Relaxed structures: P6322 Ni3N(0001) on P-3m1 HfTe2(0001)

3 cells of Ni3N(0001) on 4 of HfTe2(0001), with [01-10] along [11-20]; the film is strained by +0.1% and +0.1% in the plane and +0.1% along its normal. The learned potential PET-MAD placed the film on the substrate, for up to three pairs of terminations. DFT then relaxed up to 6 Å on each side of the interface, with the rest of the substrate held and the rest of the film rigid, and the same atoms of each slab alone.

The interface (8 Hf, 18 N, 54 Ni and 16 Te atoms), relaxed in r2SCAN+rVV10:
96
Lattice="7.9281 0 0 -3.9641 6.8659 0 0 0 38.4" pbc="T T F"
Te 1.979 1.141 7.234
Te 5.943 1.141 7.234
Te -0.003 4.574 7.234
Te 3.961 4.574 7.234
Hf 1.978 3.424 8.988
Hf 5.942 3.424 8.988
Hf -0.004 6.857 8.988
Hf 3.96 6.857 8.988
Te -0.004 2.288 10.735
Te 3.96 2.288 10.735
Te -1.986 5.721 10.735
Te 1.978 5.721 10.735
Te 1.968 1.169 14.012
Te 5.938 1.163 13.974
Te -0.009 4.595 14.007
Te 3.947 4.592 14.009
Hf 3.954 0.046 15.705
Hf 7.882 0.034 15.717
Hf 5.913 3.435 15.707
Hf 1.941 3.474 15.723
Te -2.033 5.762 17.409
Te 3.95 2.312 17.533
Te 1.946 5.736 17.545
Te -0.015 2.336 17.55
Ni 0.659 1.216 19.807
Ni 3.27 1.163 19.811
Ni -0.667 3.43 19.805
Ni 1.954 3.507 19.785
Ni 4.629 3.473 19.799
Ni 0.713 5.744 19.806
Ni 3.266 5.744 19.801
Ni -2.021 5.8 19.824
Ni 5.857 1.248 19.899
N 7.222 0.443 20.739
N -0.652 4.991 20.742
N 3.261 2.726 20.759
Ni -2.003 4.233 21.837
Ni -3.322 6.539 21.847
Ni -0.676 6.533 21.843
Ni 1.964 1.917 21.86
Ni -0.695 1.957 21.891
Ni 4.588 1.977 21.896
Ni 0.661 4.24 21.872
Ni 3.276 4.253 21.857
Ni 1.978 6.507 21.89
N 4.609 0.428 22.919
N 0.65 2.707 22.922
N 4.614 5.007 22.91
Ni 0.668 1.168 23.971
Ni 3.259 1.179 23.971
Ni 5.935 1.215 23.968
Ni -0.7 3.471 23.967
Ni 1.971 3.502 23.965
Ni 4.631 3.471 23.971
Ni -1.99 5.791 23.957
Ni 0.664 5.752 23.967
Ni 3.269 5.757 23.97
N 7.252 0.424 25.019
N 3.288 2.713 25.019
N -0.676 5.002 25.019
Ni 1.965 1.931 26.075
Ni -0.69 1.964 26.072
Ni 4.626 1.959 26.078
Ni -1.999 4.22 26.075
Ni 0.662 4.248 26.078
Ni 3.274 4.253 26.072
Ni -3.302 6.537 26.078
Ni -0.69 6.542 26.072
Ni 1.965 6.509 26.075
N 4.611 0.426 27.13
N 0.647 2.715 27.13
N 4.611 5.003 27.13
Ni 0.66 1.165 28.168
Ni 3.26 1.188 28.165
Ni 5.944 1.214 28.169
Ni -0.705 3.476 28.165
Ni 1.979 3.502 28.169
Ni 4.624 3.454 28.168
Ni 0.66 5.743 28.168
Ni -1.985 5.791 28.169
Ni 3.26 5.765 28.165
N 7.252 0.426 29.257
N 3.288 2.715 29.257
N -0.676 5.004 29.257
Ni 1.941 1.935 30.292
Ni 4.635 1.932 30.293
Ni -0.67 1.987 30.287
Ni -2.024 4.223 30.292
Ni 0.671 4.221 30.293
Ni 3.294 4.276 30.287
Ni -3.294 6.51 30.293
Ni 1.941 6.512 30.292
Ni -0.67 6.564 30.287
N 4.615 0.425 31.179
N 0.651 2.714 31.179
N 4.615 5.003 31.179

The strained slab of P6322 Ni3N(0001) alone (18 N and 54 Ni atoms), relaxed in r2SCAN+rVV10:
72
Lattice="7.9281 0 0 -3.9641 6.8659 0 0 0 25.6" pbc="T T F"
Ni 3.254 1.119 7.144
Ni 0.701 1.228 7.133
Ni 5.845 1.261 7.149
Ni -0.709 3.407 7.144
Ni 1.881 3.549 7.149
Ni 4.665 3.517 7.133
Ni 3.254 5.696 7.144
Ni -2.083 5.838 7.149
Ni 0.7 5.806 7.133
N 7.227 0.444 7.914
N 3.263 2.732 7.914
N -0.701 5.021 7.914
Ni 1.969 1.94 9.151
Ni -0.702 1.956 9.153
Ni 4.598 1.988 9.157
Ni -1.995 4.229 9.151
Ni 3.261 4.245 9.153
Ni 0.634 4.277 9.157
Ni -0.703 6.534 9.153
Ni 1.969 6.517 9.151
Ni -3.33 6.566 9.157
N 4.602 0.44 10.172
N 0.638 2.728 10.172
N 4.602 5.017 10.172
Ni 0.655 1.19 11.246
Ni 3.258 1.198 11.243
Ni 5.927 1.223 11.239
Ni -0.706 3.486 11.243
Ni 1.963 3.511 11.24
Ni 4.619 3.479 11.246
Ni -2.001 5.8 11.24
Ni 0.655 5.768 11.246
Ni 3.258 5.775 11.243
N 7.243 0.439 12.292
N 3.279 2.727 12.292
N -0.685 5.016 12.292
Ni 1.956 1.946 13.348
Ni -0.7 1.979 13.345
Ni -2.008 4.234 13.348
Ni 3.265 4.267 13.345
Ni 1.956 6.523 13.348
Ni -0.7 6.556 13.345
Ni 4.617 1.974 13.351
Ni 0.653 4.262 13.351
Ni -3.311 6.551 13.351
N 4.602 0.44 14.403
N 0.638 2.729 14.403
N 4.602 5.017 14.403
Ni 0.651 1.18 15.441
Ni 3.25 1.202 15.438
Ni 5.934 1.228 15.442
Ni -0.714 3.49 15.438
Ni 1.97 3.517 15.442
Ni 4.615 3.468 15.441
Ni -1.994 5.805 15.442
Ni 0.651 5.757 15.441
Ni 3.25 5.779 15.438
N 7.243 0.441 16.53
N 3.279 2.729 16.53
N -0.686 5.018 16.53
Ni 1.931 1.949 17.566
Ni 4.625 1.946 17.566
Ni -0.679 2.001 17.56
Ni -2.033 4.237 17.566
Ni 0.661 4.235 17.566
Ni 3.285 4.29 17.56
Ni -3.303 6.524 17.566
Ni 1.931 6.526 17.566
Ni -0.679 6.579 17.56
N 4.606 0.439 18.452
N 0.642 2.728 18.452
N 4.606 5.017 18.452

The interface (8 Hf, 18 N, 54 Ni and 16 Te atoms), relaxed in r2SCAN+rVV10:
96
Lattice="7.9281 0 0 -3.9641 6.8659 0 0 0 38.4" pbc="T T F"
Te 1.979 1.141 7.199
Te 5.943 1.141 7.199
Te -0.003 4.574 7.199
Te 3.961 4.574 7.199
Hf 1.978 3.424 8.954
Hf 5.942 3.424 8.954
Hf -0.004 6.857 8.954
Hf 3.96 6.857 8.954
Te -0.004 2.288 10.701
Te 3.96 2.288 10.701
Te -1.986 5.721 10.701
Te 1.978 5.721 10.701
Te 1.986 1.139 13.901
Te 5.941 1.137 13.899
Te 0.001 4.58 13.9
Te 3.965 4.574 13.86
Hf 3.956 0.004 15.647
Hf 1.997 3.447 15.624
Hf 5.921 3.443 15.623
Hf 3.958 6.839 15.625
Te -0.007 2.291 17.302
Te 3.954 2.299 17.392
Te -1.998 5.718 17.391
Te 1.977 5.723 17.393
N 3.944 0.002 20.026
N -0.018 2.289 20.008
N 3.943 4.579 20.013
Ni 3.96 3.053 20.838
Ni 2.61 5.325 20.838
Ni -2.673 5.356 20.841
Ni 2.621 0.744 20.877
Ni -0.005 0.772 20.879
Ni 5.248 0.772 20.88
Ni -1.342 3.031 20.879
Ni 1.285 3.063 20.881
Ni -0.006 5.351 20.876
N 2.624 2.294 21.906
N -1.347 4.572 21.905
N 2.63 6.861 21.907
Ni 1.317 1.492 22.976
Ni 6.558 1.528 22.98
Ni 3.969 1.553 22.974
Ni 0 3.842 22.984
Ni 2.594 3.83 22.96
Ni 5.269 3.775 22.956
Ni -1.372 6.109 22.968
Ni 1.314 6.065 22.966
Ni 3.975 6.123 22.966
N -0.017 2.288 24.011
N 3.948 4.576 24.006
N -0.017 6.865 24.007
Ni 0.006 0.753 25.067
Ni 2.61 0.751 25.066
Ni 5.268 0.777 25.061
Ni -1.358 3.042 25.064
Ni 3.968 3.043 25.065
Ni 1.308 3.069 25.059
Ni 0.004 5.334 25.069
Ni 2.61 5.332 25.062
Ni -2.657 5.354 25.056
N 6.591 0 26.119
N 2.627 2.289 26.119
N -1.337 4.577 26.119
Ni 1.307 1.498 27.163
Ni 3.97 1.539 27.165
Ni 6.567 1.539 27.162
Ni 0.006 3.828 27.165
Ni 2.603 3.828 27.162
Ni 5.271 3.786 27.163
Ni -1.361 6.117 27.162
Ni 1.307 6.075 27.163
Ni 3.97 6.116 27.165
N 3.949 0 28.215
N -0.015 2.289 28.215
N 3.949 4.577 28.215
Ni -0.008 0.75 29.249
Ni 2.612 0.761 29.249
Ni 5.279 0.774 29.25
Ni 3.956 3.039 29.249
Ni -1.352 3.05 29.249
Ni 1.315 3.063 29.25
Ni -0.008 5.328 29.249
Ni 2.612 5.339 29.249
Ni -2.649 5.351 29.25
N 6.592 -0.001 30.436
N 2.628 2.288 30.436
N -1.336 4.577 30.436
Ni 1.254 1.471 31.261
Ni 4.026 1.503 31.258
Ni 6.577 1.599 31.261
Ni 0.062 3.791 31.258
Ni 5.218 3.76 31.261
Ni 2.613 3.888 31.261
Ni 1.254 6.048 31.261
Ni 4.026 6.08 31.258
Ni -1.351 6.176 31.261

The strained slab of P6322 Ni3N(0001) alone (18 N and 54 Ni atoms), relaxed in r2SCAN+rVV10:
72
Lattice="7.9281 0 0 -3.9641 6.8659 0 0 0 25.6" pbc="T T F"
N 3.939 0.007 7.187
N -0.025 2.295 7.187
N 3.939 4.584 7.187
Ni 2.623 0.745 8.048
Ni -0.011 0.787 8.048
Ni -1.341 3.034 8.048
Ni 3.953 3.076 8.048
Ni 2.623 5.322 8.048
Ni -0.011 5.364 8.048
Ni 5.236 0.772 8.051
Ni 1.272 3.061 8.051
Ni -2.692 5.35 8.051
N 6.583 0.003 9.088
N 2.619 2.292 9.088
N -1.345 4.58 9.088
Ni 1.308 1.494 10.152
Ni 6.553 1.538 10.156
Ni 3.963 1.556 10.162
Ni -0.001 3.845 10.162
Ni 2.589 3.826 10.156
Ni 5.272 3.782 10.152
Ni -1.375 6.115 10.156
Ni 1.308 6.071 10.152
Ni 3.963 6.133 10.162
N 3.942 0.004 11.197
N -0.022 2.292 11.197
N 3.942 4.581 11.197
Ni 5.266 0.783 12.246
Ni 1.302 3.071 12.246
Ni -2.662 5.36 12.246
Ni 0 0.759 12.255
Ni 2.604 0.757 12.252
Ni -1.36 3.046 12.252
Ni 3.964 3.048 12.255
Ni 0 5.337 12.255
Ni 2.604 5.335 12.252
N 6.586 0.005 13.307
N 2.622 2.294 13.307
N -1.342 4.582 13.307
Ni 1.302 1.502 14.351
Ni 3.965 1.544 14.353
Ni 6.562 1.544 14.35
Ni 0.001 3.832 14.353
Ni 2.598 3.833 14.35
Ni 5.266 3.791 14.351
Ni -1.366 6.122 14.35
Ni 1.302 6.08 14.351
Ni 3.965 6.121 14.353
N 3.944 0.005 15.403
N -0.02 2.294 15.403
N 3.944 4.582 15.403
Ni -0.013 0.755 16.437
Ni 2.607 0.766 16.437
Ni 5.274 0.779 16.438
Ni 3.951 3.044 16.437
Ni -1.357 3.055 16.437
Ni 1.31 3.068 16.438
Ni -0.013 5.332 16.437
Ni 2.607 5.344 16.437
Ni -2.654 5.356 16.438
N 6.587 0.004 17.625
N 2.623 2.293 17.625
N -1.341 4.582 17.625
Ni 1.249 1.476 18.449
Ni 4.02 1.508 18.446
Ni 6.572 1.604 18.449
Ni 0.056 3.796 18.446
Ni 5.213 3.764 18.449
Ni 2.607 3.893 18.449
Ni 1.249 6.053 18.449
Ni 4.02 6.085 18.446
Ni -1.357 6.181 18.449
